Relaxed crystal structures

Mg2HgZnS4 (I-42m), relaxed in r2SCAN+rVV10:
{"group": "I-42m", "cell": {"a": 5.672, "c": 11.107}, "sites": [["Mg", "4d", 0, 0.5, 0.25], ["Hg", "2a", 0, 0, 0], ["Zn", "2b", 0, 0, 0.5], ["S", "8i", 0.2325, 0.2325, 0.374]]}
